Relaxed structures from a DFT study of Ru on Co's site at the basal ⟨a⟩ edge dislocation in Co (P63/mmc)

They can include metastable forms and reference structures, such as a clean host or a free molecule. Learned potentials proposed many of the starting structures, and made any amorphous part.

The defect in the dipole's cell (Co743Ru, net moment 1233.8 μB), relaxed in RPBE with the first 504 atoms held:
744
Lattice="39.1538 0 0 0.0682 24.4975 2.1788 0 0 8.7151" pbc="T T T"
Co 9.427 5.296 0.511
Co 12.111 5.293 0.528
Co 4.012 5.225 0.642
Co 6.728 5.303 0.561
Co 14.832 5.261 0.603
Co 38.115 0.956 0.746
Co 1.569 1.085 0.725
Co 4.181 1.202 0.7
Co 14.694 1.227 0.691
Co 6.795 1.272 0.68
Co 9.428 1.291 0.673
Co 12.07 1.279 0.676
Co 32.853 4.818 0.712
Co 35.397 4.888 0.71
Co 37.952 4.985 0.704
Co 1.378 5.101 0.686
Co 17.511 5.135 0.667
Co 35.516 0.841 0.763
Co 5.88 9.446 0.857
Co 10.704 9.447 0.927
Co 8.297 9.457 0.914
Co 13.114 9.45 0.887
Co 8.098 3.301 1.234
Co 10.758 3.294 1.22
Co 2.815 3.167 1.345
Co 16.056 3.208 1.316
Co 5.452 3.277 1.287
Co 13.414 3.287 1.257
Co 34.178 2.823 1.438
Co 36.756 2.914 1.421
Co 0.197 3.033 1.391
Co 26.546 6.84 1.409
Co 29.05 6.818 1.407
Co 31.555 6.834 1.409
Co 24.046 6.899 1.417
Co 34.058 6.886 1.416
Co 21.556 6.989 1.432
Co 36.555 6.968 1.428
Co 39.034 7.077 1.449
Co 26.615 10.937 1.364
Co 29.065 10.918 1.356
Co 31.516 10.929 1.363
Co 24.162 10.996 1.392
Co 33.972 10.98 1.388
Co 21.711 11.099 1.433
Co 36.426 11.074 1.426
Co 36.335 15.195 1.408
Co 19.091 7.109 1.463
Co 2.326 7.209 1.496
Co 16.668 7.256 1.538
Co 19.27 11.233 1.478
Co 38.873 11.199 1.466
Co 2.159 11.333 1.507
Co 16.831 11.371 1.524
Co 38.774 15.333 1.453
Co 2.073 15.455 1.482
Co 4.541 15.55 1.504
Co 7.018 15.61 1.521
Co 9.498 15.634 1.53
Co 11.977 15.621 1.527
Co 14.454 15.571 1.511
Co 4.726 7.351 1.606
Co 4.603 11.448 1.552
Co 7.053 11.51 1.598
Co 9.497 11.519 1.625
Co 11.937 11.513 1.614
Co 14.385 11.471 1.573
Co 7.105 7.394 1.748
Co 14.284 7.38 1.679
Co 9.499 7.357 1.81
Co 11.901 7.366 1.789
Co 8.084 5.301 2.708
Co 10.768 5.293 2.689
Co 13.466 5.29 2.739
Co 31.512 12.983 2.747
Co 2.685 5.163 2.847
Co 16.184 5.202 2.819
Co 5.364 5.279 2.782
Co 24.104 8.946 2.848
Co 26.58 8.887 2.831
Co 29.059 8.865 2.824
Co 31.539 8.88 2.83
Co 34.017 8.931 2.846
Co 33.962 13.03 2.791
Co 36.408 13.135 2.837
Co 36.248 17.255 2.838
Co 36.815 0.895 2.934
Co 0.264 1.021 2.915
Co 2.875 1.147 2.892
Co 5.487 1.244 2.867
Co 16.001 1.18 2.883
Co 8.109 1.286 2.854
Co 10.75 1.288 2.852
Co 13.384 1.26 2.861
Co 31.582 4.795 2.891
Co 34.124 4.849 2.89
Co 36.673 4.933 2.886
Co 0.084 5.042 2.875
Co 18.818 5.07 2.862
Co 21.639 9.041 2.872
Co 36.488 9.019 2.867
Co 38.945 9.135 2.894
Co 19.189 9.169 2.905
Co 2.234 9.27 2.934
Co 38.848 13.268 2.879
Co 2.138 13.397 2.919
Co 16.854 13.429 2.932
Co 38.682 17.392 2.898
Co 2 17.507 2.923
Co 4.494 17.596 2.936
Co 14.507 17.618 2.94
Co 6.996 17.656 2.944
Co 9.501 17.681 2.947
Co 12.005 17.668 2.946
Co 1.774 21.559 2.94
Co 4.356 21.657 2.92
Co 6.929 21.723 2.91
Co 12.077 21.736 2.91
Co 14.652 21.68 2.919
Co 9.502 21.751 2.907
Co 34.22 0.796 2.95
Co 16.754 9.315 2.956
Co 4.665 9.403 2.997
Co 14.325 9.43 3.032
Co 4.591 13.5 2.958
Co 14.402 13.522 2.971
Co 7.047 13.562 2.987
Co 9.499 13.581 2.998
Co 11.949 13.57 2.994
Co 35.703 21.3 3.024
Co 38.328 21.434 2.974
Co 9.501 9.449 3.107
Co 7.091 9.462 3.068
Co 11.908 9.45 3.091
Co 6.774 3.299 3.437
Co 9.428 3.297 3.399
Co 12.088 3.293 3.412
Co 1.503 3.099 3.549
Co 4.133 3.23 3.496
Co 14.736 3.26 3.465
Co 27.841 10.923 3.537
Co 30.29 10.92 3.536
Co 35.466 2.864 3.609
Co 38.051 2.971 3.586
Co 27.798 6.824 3.586
Co 30.302 6.821 3.586
Co 22.799 6.94 3.602
Co 25.295 6.865 3.591
Co 32.807 6.855 3.591
Co 35.308 6.923 3.6
Co 20.319 7.046 3.622
Co 37.798 7.02 3.615
Co 1.109 7.141 3.646
Co 32.744 10.949 3.552
Co 22.936 11.042 3.591
Co 25.389 10.961 3.555
Co 35.2 11.022 3.585
Co 37.65 11.134 3.625
Co 20.49 11.164 3.634
Co 35.12 15.127 3.555
Co 37.553 15.265 3.612
Co 0.845 15.397 3.647
Co 3.142 19.59 3.646
Co 5.689 19.667 3.643
Co 8.231 19.712 3.642
Co 10.772 19.718 3.642
Co 13.314 19.685 3.644
Co 36.955 23.383 3.635
Co 0.411 23.512 3.613
Co 3.012 23.633 3.595
Co 5.606 23.722 3.579
Co 13.402 23.739 3.573
Co 8.2 23.768 3.565
Co 10.802 23.773 3.561
Co 17.873 7.18 3.671
Co 3.531 7.281 3.721
Co 0.939 11.266 3.665
Co 18.051 11.304 3.68
Co 3.38 11.396 3.708
Co 15.61 11.429 3.727
Co 3.305 15.506 3.672
Co 15.69 15.533 3.68
Co 5.779 15.585 3.692
Co 8.258 15.627 3.706
Co 10.738 15.632 3.709
Co 13.216 15.601 3.699
Co 37.147 19.369 3.677
Co 0.583 19.487 3.654
Co 15.473 7.331 3.782
Co 5.828 11.487 3.755
Co 8.277 11.519 3.794
Co 10.717 11.517 3.803
Co 13.16 11.499 3.775
Co 5.916 7.396 3.861
Co 13.095 7.382 3.925
Co 8.299 7.373 3.97
Co 10.701 7.354 3.988
Co 6.728 5.302 4.919
Co 9.427 5.296 4.868
Co 12.111 5.294 4.886
Co 32.736 12.999 4.946
Co 14.694 1.227 5.049
Co 6.795 1.272 5.037
Co 9.428 1.291 5.031
Co 12.07 1.279 5.034
Co 1.378 5.101 5.043
Co 17.511 5.135 5.024
Co 4.011 5.226 4.999
Co 14.831 5.261 4.96
Co 25.342 8.911 5.017
Co 27.82 8.871 5.004
Co 30.299 8.868 5.004
Co 32.779 8.901 5.016
Co 22.87 8.989 5.038
Co 35.254 8.971 5.035
Co 35.186 13.076 4.993
Co 37.628 13.2 5.037
Co 35.048 17.182 4.961
Co 35.516 0.841 5.121
Co 38.115 0.956 5.104
Co 1.569 1.085 5.083
Co 4.181 1.202 5.058
Co 32.853 4.818 5.07
Co 35.397 4.888 5.068
Co 37.952 4.985 5.061
Co 20.412 9.102 5.065
Co 37.719 9.074 5.058
Co 1.014 9.201 5.09
Co 17.97 9.241 5.106
Co 3.45 9.34 5.14
Co 0.915 13.334 5.078
Co 18.077 13.368 5.088
Co 3.363 13.453 5.117
Co 15.628 13.481 5.131
Co 37.459 17.326 5.054
Co 0.76 17.452 5.092
Co 3.245 17.555 5.109
Co 5.744 17.63 5.119
Co 13.257 17.647 5.123
Co 8.248 17.673 5.125
Co 10.753 17.679 5.126
Co 0.477 21.499 5.134
Co 3.067 21.612 5.108
Co 5.642 21.695 5.093
Co 8.215 21.742 5.087
Co 10.789 21.749 5.087
Co 13.364 21.713 5.092
Co 5.88 9.446 5.214
Co 15.539 9.382 5.171
Co 13.114 9.45 5.245
Co 5.819 13.536 5.153
Co 8.274 13.576 5.174
Co 10.724 13.579 5.176
Co 13.175 13.552 5.164
Co 37.018 21.367 5.176
Co 10.704 9.447 5.285
Co 8.297 9.457 5.272
Co 5.452 3.278 5.645
Co 8.099 3.301 5.591
Co 10.759 3.294 5.577
Co 13.414 3.287 5.615
Co 0.197 3.033 5.748
Co 2.815 3.167 5.703
Co 16.056 3.208 5.674
Co 26.615 10.937 5.722
Co 29.065 10.918 5.714
Co 31.516 10.929 5.72
Co 24.162 10.996 5.749
Co 33.972 10.98 5.746
Co 33.904 15.072 5.696
Co 6.902 23.75 5.75
Co 9.5 23.775 5.739
Co 12.103 23.761 5.744
Co 34.178 2.823 5.795
Co 36.756 2.914 5.778
Co 26.546 6.84 5.767
Co 29.05 6.818 5.765
Co 31.555 6.834 5.767
Co 24.046 6.899 5.774
Co 34.058 6.886 5.774
Co 21.556 6.989 5.789
Co 36.555 6.968 5.786
Co 19.091 7.109 5.82
Co 39.034 7.077 5.806
Co 21.711 11.099 5.791
Co 36.426 11.074 5.784
Co 19.27 11.233 5.835
Co 38.873 11.199 5.823
Co 36.335 15.195 5.766
Co 38.774 15.333 5.81
Co 2.073 15.455 5.839
Co 38.447 19.429 5.842
Co 1.865 19.542 5.828
Co 4.416 19.633 5.823
Co 6.96 19.694 5.821
Co 9.501 19.72 5.82
Co 12.043 19.706 5.822
Co 14.587 19.655 5.824
Co 35.649 23.324 5.827
Co 38.261 23.447 5.803
Co 1.712 23.575 5.783
Co 4.309 23.683 5.766
Co 14.7 23.706 5.76
Co 2.326 7.209 5.854
Co 16.668 7.256 5.895
Co 2.159 11.333 5.865
Co 4.603 11.448 5.91
Co 16.831 11.371 5.882
Co 14.385 11.471 5.93
Co 4.541 15.55 5.861
Co 7.018 15.61 5.879
Co 9.498 15.634 5.888
Co 11.977 15.621 5.884
Co 14.454 15.571 5.869
Co 35.831 19.305 5.878
Co 4.726 7.352 5.964
Co 14.284 7.38 6.036
Co 7.053 11.51 5.956
Co 9.497 11.519 5.982
Co 11.937 11.513 5.972
Co 7.105 7.393 6.106
Co 11.901 7.366 6.147
Co 9.498 7.357 6.167
Co 10.768 5.293 7.047
Co 5.364 5.28 7.14
Co 8.084 5.301 7.065
Co 13.467 5.29 7.097
Co 31.512 12.983 7.104
Co 33.962 13.03 7.148
Co 2.875 1.147 7.249
Co 5.487 1.244 7.225
Co 16.001 1.18 7.24
Co 8.109 1.286 7.211
Co 10.75 1.288 7.21
Co 13.385 1.26 7.218
Co 31.582 4.795 7.249
Co 34.124 4.849 7.248
Co 36.673 4.933 7.244
Co 0.084 5.042 7.233
Co 18.818 5.07 7.22
Co 2.685 5.163 7.205
Co 16.184 5.202 7.176
Co 24.104 8.946 7.205
Co 26.58 8.887 7.188
Co 29.059 8.865 7.181
Co 31.539 8.88 7.188
Co 34.017 8.931 7.204
Co 21.639 9.041 7.229
Co 36.488 9.019 7.225
Co 36.408 13.135 7.194
Co 38.848 13.268 7.237
Co 36.248 17.255 7.195
Co 34.22 0.796 7.308
Co 36.815 0.895 7.292
Co 0.264 1.021 7.273
Co 38.945 9.135 7.252
Co 19.189 9.169 7.262
Co 2.234 9.27 7.291
Co 16.754 9.314 7.314
Co 2.138 13.397 7.276
Co 16.854 13.429 7.289
Co 4.591 13.5 7.315
Co 14.402 13.522 7.328
Co 7.047 13.562 7.345
Co 38.682 17.392 7.256
Co 2 17.507 7.28
Co 4.494 17.596 7.293
Co 14.507 17.618 7.297
Co 6.996 17.656 7.302
Co 9.501 17.681 7.305
Co 12.005 17.668 7.304
Co 38.328 21.434 7.332
Co 1.774 21.558 7.298
Co 4.356 21.658 7.278
Co 6.929 21.723 7.268
Co 12.077 21.736 7.267
Co 14.652 21.68 7.276
Co 9.502 21.751 7.265
Co 4.665 9.403 7.354
Co 14.325 9.43 7.389
Co 7.091 9.461 7.426
Co 11.908 9.45 7.449
Co 9.499 13.581 7.356
Co 11.949 13.57 7.351
Co 35.703 21.3 7.382
Co 9.501 9.449 7.464
Co 6.773 3.299 7.794
Co 9.428 3.296 7.756
Co 12.088 3.293 7.769
Co 14.736 3.26 7.823
Co 38.051 2.971 7.944
Co 1.503 3.099 7.906
Co 4.133 3.23 7.853
Co 27.798 6.824 7.944
Co 30.302 6.821 7.944
Co 25.295 6.865 7.948
Co 32.807 6.855 7.948
Co 27.841 10.923 7.894
Co 30.29 10.92 7.894
Co 32.744 10.949 7.909
Co 22.936 11.042 7.948
Co 25.389 10.961 7.912
Co 35.2 11.022 7.943
Co 35.12 15.127 7.912
Co 5.605 23.722 7.937
Co 13.402 23.739 7.93
Co 8.2 23.768 7.922
Co 10.802 23.773 7.919
Co 35.466 2.864 7.967
Co 22.799 6.94 7.959
Co 35.308 6.923 7.958
Co 20.319 7.046 7.98
Co 37.798 7.02 7.973
Co 1.109 7.141 8.003
Co 17.873 7.18 8.028
Co 37.65 11.134 7.982
Co 20.49 11.164 7.992
Co 0.939 11.266 8.022
Co 18.051 11.304 8.037
Co 37.553 15.265 7.969
Co 0.845 15.397 8.005
Co 3.305 15.506 8.03
Co 15.69 15.532 8.037
Co 5.779 15.585 8.049
Co 37.147 19.368 8.035
Co 0.583 19.487 8.012
Co 3.142 19.59 8.003
Co 5.689 19.667 8
Co 8.231 19.712 7.999
Co 10.772 19.718 8
Co 13.314 19.685 8.001
Co 36.955 23.383 7.993
Co 0.411 23.512 7.971
Co 3.012 23.633 7.953
Co 3.531 7.281 8.078
Co 15.473 7.33 8.139
Co 3.38 11.396 8.066
Co 15.61 11.429 8.085
Co 5.828 11.487 8.112
Co 13.16 11.5 8.132
Co 8.258 15.627 8.063
Co 10.738 15.632 8.067
Co 13.216 15.601 8.056
Co 5.916 7.397 8.218
Co 8.276 11.519 8.152
Co 10.717 11.517 8.16
Co 8.298 7.372 8.327
Co 10.701 7.354 8.346
Co 13.095 7.382 8.282
Co 32.736 12.999 9.303
Co 35.186 13.076 9.35
Co 35.048 17.182 9.318
Co 25.342 8.911 9.374
Co 27.82 8.871 9.362
Co 30.299 8.868 9.361
Co 32.779 8.901 9.373
Co 22.87 8.989 9.395
Co 35.254 8.971 9.392
Co 20.412 9.102 9.423
Co 37.719 9.074 9.416
Co 1.014 9.201 9.448
Co 37.628 13.2 9.395
Co 0.915 13.334 9.435
Co 18.077 13.368 9.446
Co 37.459 17.326 9.411
Co 0.76 17.452 9.449
Co 5.642 21.695 9.45
Co 8.215 21.742 9.444
Co 10.789 21.749 9.444
Co 13.364 21.713 9.449
Co 17.97 9.241 9.464
Co 3.45 9.34 9.498
Co 15.539 9.382 9.529
Co 3.363 13.453 9.475
Co 5.819 13.536 9.511
Co 15.628 13.481 9.489
Co 8.274 13.576 9.531
Co 10.724 13.579 9.534
Co 13.175 13.551 9.521
Co 3.245 17.555 9.466
Co 5.744 17.63 9.477
Co 13.257 17.647 9.48
Co 8.248 17.673 9.482
Co 10.753 17.679 9.484
Co 37.018 21.367 9.533
Co 0.477 21.499 9.492
Co 3.066 21.612 9.465
Co 33.904 15.072 10.053
Co 1.712 23.575 10.14
Co 4.309 23.683 10.124
Co 6.902 23.75 10.108
Co 14.7 23.706 10.117
Co 9.5 23.776 10.097
Co 12.103 23.761 10.102
Co 35.831 19.305 10.236
Co 38.447 19.429 10.2
Co 1.865 19.542 10.185
Co 4.416 19.632 10.18
Co 6.96 19.694 10.178
Co 9.501 19.72 10.178
Co 12.043 19.706 10.179
Co 14.587 19.655 10.181
Co 35.649 23.324 10.184
Co 38.261 23.447 10.16
Co 19.92 0.99 0.741
Co 17.307 1.122 0.717
Co 25.227 4.828 0.709
Co 27.77 4.786 0.712
Co 30.312 4.784 0.712
Co 22.677 4.905 0.705
Co 20.112 5.011 0.694
Co 27.734 0.742 0.787
Co 30.331 0.73 0.792
Co 25.127 0.775 0.778
Co 32.925 0.763 0.779
Co 22.522 0.872 0.757
Co 23.879 2.84 1.431
Co 26.458 2.775 1.443
Co 29.035 2.753 1.448
Co 31.607 2.767 1.446
Co 21.292 2.943 1.409
Co 18.687 3.07 1.37
Co 21.817 15.223 1.412
Co 19.378 15.364 1.459
Co 16.923 15.484 1.489
Co 29.078 17.144 2.543
Co 26.678 17.113 2.579
Co 31.477 17.115 2.584
Co 26.629 12.987 2.748
Co 29.071 12.98 2.728
Co 24.3 17.126 2.715
Co 33.857 17.119 2.711
Co 24.179 13.044 2.793
Co 21.735 13.16 2.84
Co 21.908 17.281 2.842
Co 21.225 0.925 2.929
Co 18.615 1.057 2.908
Co 26.499 4.803 2.889
Co 29.041 4.781 2.891
Co 23.953 4.863 2.886
Co 21.398 4.956 2.88
Co 19.297 13.3 2.887
Co 19.473 17.421 2.902
Co 17 17.534 2.926
Co 17.229 21.589 2.936
Co 29.029 0.728 2.972
Co 31.629 0.741 2.965
Co 23.827 0.82 2.953
Co 26.426 0.756 2.971
Co 22.432 21.327 3.018
Co 19.824 21.466 2.969
Ru 25.109 21.217 3.089
Co 27.785 21.206 3.125
Co 30.423 21.202 3.125
Co 33.069 21.209 3.08
Co 27.872 15.046 3.432
Co 30.278 15.045 3.432
Co 17.374 3.141 3.524
Co 25.459 15.046 3.483
Co 32.691 15.042 3.481
Co 25.169 2.804 3.617
Co 27.747 2.759 3.625
Co 30.321 2.753 3.627
Co 32.893 2.79 3.622
Co 22.587 2.887 3.6
Co 19.993 3.002 3.57
Co 23.029 15.144 3.56
Co 20.598 15.293 3.617
Co 15.86 19.615 3.647
Co 21.204 23.416 3.63
Co 18.596 23.547 3.607
Co 15.996 23.663 3.589
Co 18.152 15.427 3.654
Co 23.622 19.231 3.728
Co 34.493 19.244 3.731
Co 20.998 19.395 3.676
Co 18.415 19.517 3.655
Co 29.099 23.215 3.683
Co 31.73 23.22 3.678
Co 23.804 23.324 3.661
Co 26.483 23.262 3.684
Co 34.344 23.276 3.661
Co 26.452 19.166 3.837
Co 29.095 19.201 3.849
Co 31.775 19.196 3.81
Co 27.879 17.13 4.731
Co 30.282 17.133 4.732
Co 25.486 17.102 4.818
Co 32.668 17.1 4.817
Co 25.404 13.008 4.948
Co 27.851 12.98 4.912
Co 30.29 12.979 4.912
Co 22.956 13.095 4.996
Co 20.516 13.229 5.043
Co 23.105 17.189 4.972
Co 30.33 0.728 5.15
Co 25.126 0.773 5.136
Co 32.925 0.763 5.137
Co 22.526 0.866 5.119
Co 19.921 0.989 5.098
Co 17.308 1.122 5.075
Co 25.227 4.829 5.067
Co 27.77 4.787 5.07
Co 30.312 4.783 5.071
Co 22.678 4.905 5.063
Co 20.112 5.011 5.052
Co 20.695 17.353 5.058
Co 18.239 17.481 5.095
Co 15.755 17.579 5.113
Co 18.525 21.53 5.129
Co 15.94 21.639 5.105
Co 27.728 0.734 5.151
Co 34.386 21.243 5.23
Co 21.128 21.396 5.171
Co 26.459 21.205 5.318
Co 29.099 21.204 5.311
Co 31.747 21.198 5.286
Co 23.743 21.261 5.26
Co 26.667 15.04 5.63
Co 29.075 15.048 5.605
Co 31.483 15.038 5.63
Co 18.687 3.07 5.728
Co 24.245 15.086 5.701
Co 23.881 2.839 5.787
Co 26.456 2.774 5.798
Co 29.033 2.75 5.805
Co 31.606 2.767 5.803
Co 21.294 2.941 5.766
Co 21.812 15.216 5.773
Co 19.376 15.363 5.817
Co 16.923 15.483 5.846
Co 19.701 19.458 5.842
Co 17.135 19.569 5.829
Co 25.137 23.248 5.833
Co 22.51 23.353 5.823
Co 19.899 23.481 5.797
Co 17.295 23.609 5.777
Co 25.023 19.225 5.929
Co 22.307 19.323 5.872
Co 27.781 23.219 5.861
Co 30.417 23.212 5.861
Co 33.04 23.241 5.85
Co 27.763 19.198 6.022
Co 30.432 19.198 6.017
Co 33.134 19.204 5.952
Co 26.686 17.114 6.936
Co 29.083 17.143 6.901
Co 31.48 17.113 6.941
Co 26.63 12.988 7.105
Co 29.071 12.979 7.086
Co 24.307 17.145 7.071
Co 33.858 17.119 7.068
Co 26.498 4.803 7.247
Co 29.041 4.78 7.249
Co 23.953 4.863 7.244
Co 21.398 4.955 7.237
Co 24.178 13.044 7.151
Co 21.736 13.16 7.2
Co 19.298 13.3 7.245
Co 21.909 17.278 7.202
Co 29.029 0.724 7.33
Co 31.628 0.74 7.323
Co 23.825 0.817 7.303
Co 26.428 0.75 7.32
Co 21.225 0.922 7.287
Co 18.615 1.056 7.266
Co 19.473 17.421 7.26
Co 17 17.534 7.284
Co 19.824 21.466 7.327
Co 17.23 21.588 7.294
Co 25.099 21.222 7.434
Co 33.068 21.208 7.439
Co 22.438 21.326 7.38
Co 27.772 21.201 7.482
Co 30.422 21.2 7.484
Co 25.459 15.046 7.836
Co 27.872 15.048 7.791
Co 30.278 15.045 7.79
Co 32.692 15.041 7.839
Co 19.994 3.002 7.927
Co 17.374 3.141 7.881
Co 23.033 15.151 7.916
Co 15.996 23.663 7.947
Co 25.169 2.801 7.973
Co 27.745 2.758 7.98
Co 30.319 2.753 7.983
Co 32.892 2.79 7.979
Co 22.589 2.886 7.956
Co 20.598 15.293 7.976
Co 18.152 15.427 8.012
Co 21.002 19.395 8.032
Co 18.416 19.517 8.013
Co 15.859 19.615 8.005
Co 26.452 23.228 8.024
Co 29.094 23.209 8.04
Co 31.73 23.219 8.036
Co 23.826 23.295 8.005
Co 34.345 23.275 8.019
Co 21.206 23.413 7.987
Co 18.596 23.546 7.965
Co 34.494 19.244 8.089
Co 23.654 19.265 8.072
Co 26.379 19.193 8.153
Co 29.087 19.203 8.207
Co 31.774 19.194 8.17
Co 27.88 17.141 9.088
Co 30.283 17.133 9.09
Co 25.497 17.089 9.171
Co 32.669 17.099 9.175
Co 25.404 13.009 9.305
Co 27.851 12.98 9.27
Co 30.291 12.979 9.27
Co 23.114 17.211 9.323
Co 22.956 13.097 9.353
Co 20.517 13.23 9.401
Co 20.699 17.355 9.416
Co 18.241 17.481 9.453
Co 15.755 17.579 9.47
Co 21.13 21.398 9.528
Co 18.525 21.53 9.488
Co 15.939 21.639 9.462
Co 26.444 21.202 9.601
Co 31.746 21.197 9.644
Co 34.386 21.243 9.588
Co 23.762 21.262 9.556
Co 29.094 21.204 9.669
Co 26.669 15.038 9.988
Co 31.483 15.038 9.989
Co 29.075 15.051 9.961
Co 24.245 15.084 10.056
Co 17.295 23.609 10.134
Co 22.316 19.335 10.229
Co 19.704 19.458 10.199
Co 17.135 19.569 10.186
Co 27.767 23.211 10.216
Co 30.413 23.211 10.217
Co 33.039 23.24 10.207
Co 22.518 23.346 10.177
Co 25.138 23.266 10.19
Co 19.901 23.48 10.154
Co 25.011 19.187 10.284
Co 33.134 19.203 10.309
Co 27.731 19.209 10.371
Co 30.424 19.2 10.373
